Relaxed structures from a DFT study of As on Ga's site at the As core of the 90° Shockley partial in GaAs (F-43m)

They can include metastable forms and reference structures, such as a clean host or a free molecule. Learned potentials proposed many of the starting structures, and made any amorphous part.

The defect in the dipole's cell (As289Ga287, charge -1, net moment 1 μB), relaxed in r2SCAN:
576
Lattice="19.6274 -19.6999 0.0151 21.968 19.6999 -0.0305 0 0 16.0337" pbc="T T T"
Ga 22.733 -16 0.038
As 15.681 -13.536 0.04
As 22.627 -13.544 0.023
Ga 18.002 -12.714 0.034
Ga 24.907 -12.687 0.006
As 10.986 -10.274 0.043
As 17.968 -10.253 0.022
Ga 13.314 -9.425 0.017
Ga 20.287 -9.436 0.012
As 20.318 -6.977 0.005
Ga 8.598 -6.122 0.032
Ga 15.7 -6.142 0.008
As 8.508 -3.664 0.035
As 15.827 -3.685 -0.003
As 36.186 -3.745 0.002
Ga 3.816 -2.87 0.043
As 18.529 -0.421 -0.008
Ga 35.786 0.334 0.018
As 35.447 2.806 0.027
As 7.639 2.876 -0.004
Ga 30.602 3.598 0.04
Ga 37.748 3.705 0.029
Ga 16.645 3.76 -0.01
As 30.608 6.089 0.019
As 16.712 6.196 -0.009
As 23.584 6.164 -0.013
Ga 32.951 6.927 0.027
Ga 19.004 7.006 -0.013
Ga 25.916 6.972 -0.008
As 25.949 9.434 -0.001
As 19.019 9.454 -0.007
Ga 14.428 10.216 0.001
Ga 21.319 10.272 -0.005
Ga 28.276 10.255 0.012
As 14.393 12.651 0.029
As 21.278 12.727 0.004
As 28.249 12.72 0.006
Ga 16.664 13.511 -0.01
Ga 23.583 13.543 0.004
As 23.478 15.997 0.011
Ga 18.82 16.812 0.015
As 20.444 -16.829 0.051
Ga 31.778 -3.074 0.098
As 3.473 -0.419 0.122
As 38.142 -0.432 0.065
Ga 1.139 0.414 0.085
Ga 7.92 0.395 0.075
Ga 13.89 0.623 0.27
As 32.222 -0.7 0.431
Ga 11.65 0.611 1.31
As 34.305 -0.487 1.809
As 12.242 -3.572 1.862
As 28.708 -0.485 1.894
Ga 24.326 0.423 1.907
As 10.977 2.933 1.9
Ga 8.708 7.008 1.943
As 19.175 -13.536 2.036
As 26.051 -13.509 1.994
Ga 14.472 -12.763 2.046
Ga 21.48 -12.718 2.025
As 14.466 -10.276 2.03
As 21.437 -10.263 2.014
As 28.304 -10.263 1.978
Ga 30.613 -9.51 1.983
Ga 9.821 -9.399 2.043
Ga 16.799 -9.439 2.028
Ga 23.738 -9.437 2.006
As 30.594 -7.089 1.977
As 16.836 -6.969 2.026
As 23.757 -6.986 1.996
As 9.831 -6.905 2.031
Ga 19.172 -6.153 2.011
Ga 26.061 -6.182 1.982
Ga 12.178 -6.054 1.956
As 19.299 -3.692 2.009
As 26.142 -3.727 1.971
Ga 21.635 -2.857 1.985
Ga 28.444 -2.943 1.964
Ga 35.005 -2.859 1.957
Ga 14.683 -2.809 1.981
As 21.967 -0.408 1.968
Ga 17.498 0.417 2.022
Ga 39.275 0.432 2.04
As 4.249 2.868 2.026
As 17.719 2.875 1.994
As 24.638 2.871 1.966
Ga 34.165 3.486 2.031
Ga 20.02 3.708 1.991
Ga 27.016 3.658 1.97
Ga 6.502 3.751 1.975
Ga 13.218 3.825 1.966
As 34.115 6.019 2.035
As 27.093 6.131 1.987
As 13.275 6.243 1.992
As 20.127 6.165 1.992
Ga 29.441 6.936 2.026
Ga 15.577 6.996 1.996
Ga 22.438 6.991 1.993
As 15.58 9.432 2.004
As 22.472 9.449 1.999
As 29.465 9.425 2.014
Ga 17.865 10.264 1.998
Ga 24.788 10.27 2.003
As 17.821 12.715 1.996
As 24.763 12.731 2.009
Ga 20.109 13.539 2.008
Ga 27.082 13.565 2.015
As 19.997 15.994 2.013
Ga 22.283 16.817 2.011
As 21.966 19.275 2.04
As 16.993 -16.816 2.052
Ga 19.299 -15.987 2.052
Ga 32.875 -6.29 2.067
As 32.817 -3.87 2.133
As 5.032 -3.674 2.051
Ga 7.352 -2.796 2.083
As 15.211 -0.399 2.058
Ga 4.673 0.421 2.1
As 31.707 2.724 2.085
As 7.052 -0.341 2.224
Ga 30.988 0.337 2.251
As 11.76 -0.362 3.639
Ga 11.194 -2.751 3.923
As 35.893 0.335 3.929
Ga 27.633 0.388 3.881
Ga 9.867 3.802 3.931
As 9.854 6.234 3.939
Ga 22.742 -15.997 4.047
As 15.687 -13.553 4.05
As 22.625 -13.546 4.03
Ga 18.009 -12.722 4.04
Ga 24.916 -12.724 4.014
As 10.985 -10.275 4.04
As 17.971 -10.263 4.028
As 24.865 -10.278 4.006
Ga 27.161 -9.48 3.988
Ga 13.305 -9.394 4.022
Ga 20.29 -9.443 4.018
As 20.32 -6.985 4.01
As 27.152 -7.048 3.986
As 13.323 -6.904 3.995
Ga 29.461 -6.334 3.98
Ga 22.632 -6.155 3.998
Ga 15.678 -6.111 4.027
Ga 8.677 -6.008 4.041
As 29.448 -3.922 3.952
As 22.745 -3.7 3.988
As 36.195 -3.681 3.962
As 15.775 -3.643 4.032
As 8.705 -3.5 4.048
Ga 3.789 -2.879 4.043
Ga 25.058 -2.879 3.972
Ga 18.156 -2.847 4.011
As 3.459 -0.423 4.048
As 25.33 -0.426 3.954
Ga 1.143 0.423 4.045
Ga 14.058 0.398 4.046
Ga 20.865 0.425 4.005
As 28.15 2.816 3.996
As 14.29 2.873 3.953
As 21.155 2.877 3.989
As 7.584 2.996 4.004
Ga 16.584 3.692 3.992
Ga 23.49 3.703 3.978
Ga 37.817 3.69 4.039
As 16.683 6.148 3.999
As 23.598 6.166 3.989
Ga 32.947 6.927 4.02
Ga 12.144 7.024 3.994
Ga 18.98 6.978 3.995
Ga 25.931 6.983 3.99
As 19.006 9.434 3.998
As 12.134 9.45 3.991
As 25.972 9.454 4
Ga 14.442 10.218 4.014
Ga 21.307 10.259 4.003
Ga 28.304 10.295 4.012
As 14.419 12.648 4.036
As 21.268 12.715 4.009
As 28.31 12.78 4.012
Ga 23.572 13.534 4.011
Ga 16.673 13.551 3.989
As 23.459 15.988 4.016
Ga 18.848 16.816 4.027
As 20.45 -16.822 4.059
Ga 31.669 -3.053 4.141
As 18.518 -0.403 4.065
As 38.305 -0.391 4.141
As 35.482 2.828 4.083
Ga 30.576 3.597 4.074
As 30.599 6.086 4.052
Ga 8.085 0.608 4.307
As 31.17 -0.642 4.571
Ga 10.322 0.601 5.339
As 28.891 -0.629 5.705
Ga 28.422 -3.026 5.938
As 10.951 2.925 5.912
As 26.052 -13.505 6.031
Ga 21.483 -12.717 6.037
As 21.435 -10.263 6.025
As 28.313 -10.258 5.991
As 14.486 -10.239 6.024
Ga 30.615 -9.474 6.01
Ga 9.821 -9.403 6.043
Ga 16.816 -9.426 6.029
Ga 23.736 -9.441 6.008
As 16.85 -6.966 6.017
As 23.751 -6.992 6.003
As 30.606 -7.046 6.007
As 9.83 -6.91 6.043
Ga 32.902 -6.262 6.049
Ga 19.182 -6.152 6.013
Ga 26.057 -6.201 5.991
Ga 12.175 -6.055 6.019
As 26.12 -3.754 5.979
As 5.005 -3.703 6.037
As 19.307 -3.696 6.003
As 12.229 -3.567 6.015
Ga 21.641 -2.863 5.995
Ga 35.09 -2.908 5.991
Ga 7.311 -2.815 6.032
As 21.97 -0.415 6.001
As 34.832 -0.412 6.005
Ga 24.285 0.437 5.973
As 4.244 2.875 6.041
As 17.698 2.871 6.001
As 24.621 2.882 5.989
Ga 13.24 3.72 5.967
Ga 20.014 3.696 5.991
Ga 26.983 3.693 5.976
Ga 6.508 3.755 6.033
As 34.166 6.14 6.029
As 13.263 6.169 5.982
As 20.123 6.157 5.997
As 27.08 6.156 6.001
Ga 8.716 7.004 5.96
Ga 15.558 6.975 6.003
Ga 22.437 6.98 5.994
Ga 29.428 6.961 6.035
As 15.574 9.419 6.017
As 22.469 9.439 6.003
As 29.46 9.441 6.023
Ga 17.86 10.261 5.996
Ga 24.786 10.255 6.005
As 17.82 12.716 5.992
As 24.753 12.715 6.011
Ga 20.113 13.536 6.015
Ga 27.069 13.543 6.01
As 20.01 15.992 6.028
Ga 22.298 16.822 6.029
As 17.002 -16.806 6.1
Ga 19.307 -15.983 6.071
As 19.177 -13.531 6.051
Ga 14.517 -12.708 6.05
As 32.866 -3.83 6.092
Ga 14.638 -2.779 6.059
As 6.765 -0.404 6.111
Ga 4.487 0.412 6.085
Ga 17.323 0.425 6.064
Ga 39.393 0.461 6.14
As 31.902 2.843 6.094
Ga 34.241 3.673 6.103
As 22.072 19.289 6.06
As 14.931 -0.329 6.197
Ga 32.475 0.453 6.296
As 10.207 -0.39 7.647
Ga 27.887 0.405 7.832
Ga 10.817 -2.777 7.924
As 25.489 -0.422 7.903
Ga 9.88 3.773 7.931
As 22.633 -13.539 8.041
Ga 24.913 -12.682 8.024
As 17.972 -10.247 8.04
As 24.876 -10.241 8.015
Ga 13.315 -9.42 8.032
Ga 20.291 -9.432 8.03
Ga 27.179 -9.446 7.995
As 20.32 -6.973 8.022
As 27.185 -7.005 7.996
As 13.354 -6.946 8.002
Ga 22.637 -6.151 8.01
Ga 29.487 -6.223 8.005
Ga 8.598 -6.12 8.048
Ga 15.7 -6.14 8.024
As 29.523 -3.784 7.977
As 15.827 -3.683 8.014
As 22.755 -3.691 8
As 36.21 -3.74 8.01
Ga 18.184 -2.865 8.011
Ga 25.076 -2.864 7.98
As 18.529 -0.42 8.009
Ga 20.847 0.428 7.988
As 28.189 2.847 7.953
As 7.638 2.877 8.014
As 21.141 2.878 7.999
As 14.365 3.004 8.004
Ga 23.475 3.709 7.992
Ga 16.645 3.76 8.006
As 30.606 6.098 8.035
As 9.848 6.207 7.959
As 16.713 6.196 8.007
As 23.584 6.165 8.004
Ga 32.947 6.944 8.037
Ga 12.144 6.987 7.982
Ga 19.003 7.01 8
Ga 25.916 6.973 8.009
As 12.137 9.418 7.985
As 25.949 9.435 8.016
As 19.018 9.46 8.003
Ga 14.43 10.227 8.02
Ga 21.32 10.271 8.009
Ga 28.276 10.256 8.029
As 14.399 12.666 8.049
As 21.281 12.724 8.018
As 28.249 12.721 8.023
Ga 16.675 13.514 8.001
Ga 23.586 13.541 8.02
As 23.482 15.995 8.029
Ga 18.846 16.81 8.033
As 20.455 -16.825 8.078
Ga 22.741 -15.995 8.059
As 15.689 -13.523 8.064
Ga 18.01 -12.706 8.056
As 10.985 -10.262 8.052
As 8.507 -3.663 8.051
Ga 31.809 -3.002 8.121
Ga 3.821 -2.872 8.06
As 3.501 -0.418 8.143
As 38.235 -0.426 8.074
Ga 1.18 0.421 8.12
Ga 7.918 0.396 8.093
Ga 35.918 0.385 8.071
As 35.464 2.831 8.077
Ga 30.596 3.611 8.07
Ga 37.769 3.722 8.067
Ga 13.89 0.622 8.285
As 32.31 -0.649 8.47
Ga 11.649 0.611 9.326
As 12.241 -3.571 9.878
As 28.74 -0.48 9.905
Ga 24.325 0.425 9.924
As 10.977 2.933 9.916
As 26.054 -13.506 10.012
Ga 21.482 -12.716 10.043
As 14.468 -10.262 10.046
As 21.44 -10.261 10.031
As 28.31 -10.257 9.995
Ga 30.62 -9.501 10.001
Ga 16.801 -9.432 10.046
Ga 23.741 -9.434 10.022
As 30.609 -7.077 9.995
As 16.837 -6.964 10.043
As 23.762 -6.983 10.012
As 9.83 -6.903 10.047
Ga 19.173 -6.15 10.028
Ga 26.066 -6.177 9.998
Ga 12.178 -6.053 9.972
As 19.298 -3.689 10.026
As 26.152 -3.722 9.986
Ga 21.634 -2.854 10.001
Ga 28.457 -2.938 9.977
Ga 35.105 -2.908 10.03
Ga 14.682 -2.808 9.998
As 34.686 -0.511 9.956
As 21.966 -0.406 9.985
Ga 17.497 0.417 10.039
As 4.253 2.869 10.048
As 17.718 2.876 10.01
As 24.638 2.873 9.984
Ga 20.02 3.711 10.006
Ga 27.016 3.66 9.989
Ga 6.504 3.753 9.994
Ga 13.218 3.824 9.982
As 27.093 6.133 10.005
As 34.107 6.063 10.039
As 13.275 6.243 10.008
As 20.126 6.168 10.007
Ga 29.442 6.938 10.048
Ga 8.711 7.012 9.961
Ga 15.577 6.996 10.011
Ga 22.437 6.992 10.01
As 15.581 9.431 10.018
As 29.465 9.427 10.033
As 22.471 9.45 10.017
Ga 17.867 10.263 10.011
Ga 24.788 10.271 10.021
As 17.824 12.711 10.012
As 24.762 12.731 10.028
Ga 20.113 13.533 10.023
Ga 27.082 13.564 10.034
As 20.006 15.983 10.033
Ga 22.287 16.816 10.031
As 16.994 -16.819 10.088
Ga 19.295 -15.986 10.076
As 19.178 -13.533 10.056
Ga 14.473 -12.745 10.067
Ga 9.82 -9.395 10.059
Ga 32.886 -6.255 10.087
As 32.858 -3.827 10.148
As 5.031 -3.675 10.072
Ga 7.352 -2.798 10.102
As 15.21 -0.398 10.075
Ga 4.678 0.422 10.13
Ga 39.303 0.424 10.087
As 31.718 2.748 10.106
Ga 34.171 3.555 10.072
As 21.99 19.275 10.054
As 7.055 -0.342 10.246
Ga 31.021 0.357 10.267
As 11.758 -0.362 11.655
Ga 11.194 -2.752 11.94
Ga 27.64 0.39 11.884
Ga 9.867 3.8 11.948
As 22.623 -13.548 12.048
Ga 24.914 -12.725 12.031
As 17.973 -10.257 12.044
As 24.865 -10.279 12.023
Ga 27.16 -9.481 12.004
Ga 13.305 -9.389 12.04
Ga 20.29 -9.44 12.034
As 20.322 -6.983 12.026
As 27.152 -7.049 12.001
As 13.323 -6.9 12.013
Ga 29.461 -6.336 11.994
Ga 22.633 -6.154 12.014
Ga 15.678 -6.108 12.045
As 29.456 -3.926 11.962
As 22.746 -3.698 12.002
As 36.223 -3.744 12.035
As 15.774 -3.641 12.049
Ga 25.059 -2.878 11.984
Ga 18.155 -2.845 12.028
As 25.336 -0.425 11.966
Ga 20.863 0.427 12.021
Ga 35.834 0.398 11.953
As 28.152 2.817 12.012
As 14.29 2.873 11.969
As 21.154 2.879 12.005
As 7.585 2.994 12.022
Ga 16.583 3.692 12.009
Ga 23.489 3.705 11.994
Ga 37.759 3.703 12.048
As 16.683 6.147 12.014
As 9.853 6.231 11.956
As 23.598 6.167 12.007
Ga 32.943 6.939 12.042
Ga 12.142 7.02 12.01
Ga 18.98 6.978 12.012
Ga 25.932 6.984 12.008
As 12.131 9.445 12.008
As 19.005 9.433 12.015
As 25.972 9.455 12.019
Ga 14.437 10.211 12.027
Ga 21.305 10.259 12.021
Ga 28.305 10.295 12.031
As 14.417 12.637 12.048
As 21.266 12.714 12.03
As 28.309 12.779 12.03
Ga 16.68 13.513 12.024
Ga 23.569 13.534 12.03
As 23.456 15.988 12.039
Ga 18.852 16.819 12.039
As 20.446 -16.827 12.08
Ga 22.738 -15.999 12.067
As 15.688 -13.539 12.064
Ga 18.006 -12.715 12.056
As 10.983 -10.267 12.058
Ga 8.677 -6.01 12.061
As 8.705 -3.502 12.067
Ga 3.786 -2.879 12.064
As 3.451 -0.424 12.074
As 18.517 -0.401 12.082
As 38.186 -0.426 12.069
Ga 1.127 0.415 12.079
Ga 14.056 0.398 12.063
As 35.444 2.844 12.061
Ga 30.581 3.592 12.102
As 30.601 6.084 12.073
Ga 31.677 -3.054 12.156
Ga 8.085 0.606 12.329
As 31.169 -0.647 12.589
Ga 10.322 0.599 13.359
As 28.888 -0.632 13.712
Ga 28.417 -3.029 13.94
As 10.951 2.923 13.929
As 26.049 -13.508 14.048
As 21.43 -10.269 14.041
As 28.308 -10.265 14.008
As 14.485 -10.237 14.042
Ga 30.609 -9.484 14.026
Ga 16.815 -9.425 14.046
Ga 23.731 -9.445 14.024
As 30.596 -7.059 14.023
As 16.85 -6.965 14.034
As 23.748 -6.995 14.018
Ga 19.182 -6.152 14.029
Ga 26.053 -6.204 14.005
Ga 12.175 -6.056 14.038
As 26.115 -3.757 13.99
As 19.308 -3.696 14.019
As 12.229 -3.568 14.032
Ga 21.642 -2.863 14.01
Ga 35.064 -2.913 14.023
As 34.805 -0.454 13.969
As 21.971 -0.415 14.015
Ga 24.286 0.437 13.984
As 17.697 2.871 14.019
As 24.621 2.882 14.005
Ga 13.24 3.718 13.984
Ga 20.014 3.696 14.008
Ga 26.984 3.691 13.991
Ga 6.506 3.752 14.05
As 34.158 6.145 14.048
As 13.262 6.166 13.998
As 20.122 6.157 14.014
As 27.082 6.154 14.019
Ga 8.713 6.999 13.977
Ga 15.557 6.971 14.019
Ga 22.436 6.981 14.012
As 15.572 9.413 14.031
As 22.467 9.439 14.022
As 29.461 9.439 14.042
Ga 17.861 10.249 14.021
Ga 24.785 10.256 14.023
As 17.823 12.697 14.027
As 24.751 12.715 14.029
Ga 20.108 13.538 14.036
Ga 27.068 13.543 14.028
As 20 15.991 14.049
Ga 22.284 16.825 14.048
As 16.969 -16.825 14.092
Ga 19.277 -15.998 14.081
As 19.166 -13.542 14.064
Ga 14.509 -12.706 14.062
Ga 21.473 -12.725 14.053
Ga 9.822 -9.407 14.065
As 9.831 -6.912 14.063
Ga 32.893 -6.286 14.06
As 32.855 -3.864 14.105
As 5.004 -3.703 14.056
Ga 7.31 -2.816 14.05
Ga 14.639 -2.779 14.076
As 6.76 -0.406 14.132
Ga 4.481 0.409 14.107
Ga 17.323 0.425 14.081
Ga 39.271 0.418 14.091
As 31.911 2.813 14.11
As 4.243 2.872 14.058
Ga 34.242 3.68 14.072
Ga 29.43 6.959 14.053
As 21.995 19.285 14.071
As 14.93 -0.329 14.214
Ga 32.521 0.411 14.293
As 10.208 -0.391 15.665
Ga 27.879 0.403 15.845
Ga 10.818 -2.778 15.942
As 25.484 -0.425 15.916
Ga 9.88 3.771 15.947
As 24.87 -10.247 16.031
Ga 27.172 -9.455 16.011
As 27.174 -7.015 16.013
As 13.353 -6.95 16.021
Ga 22.635 -6.154 16.026
Ga 29.473 -6.238 16.019
As 29.488 -3.801 15.989
As 22.753 -3.694 16.016
Ga 18.185 -2.866 16.028
Ga 25.074 -2.867 15.994
Ga 20.849 0.427 16.003
As 28.19 2.844 15.968
As 21.141 2.877 16.016
As 14.365 3.004 16.021
Ga 23.475 3.708 16.008
As 9.846 6.204 15.976
Ga 12.143 6.983 15.999
As 12.133 9.412 16.002
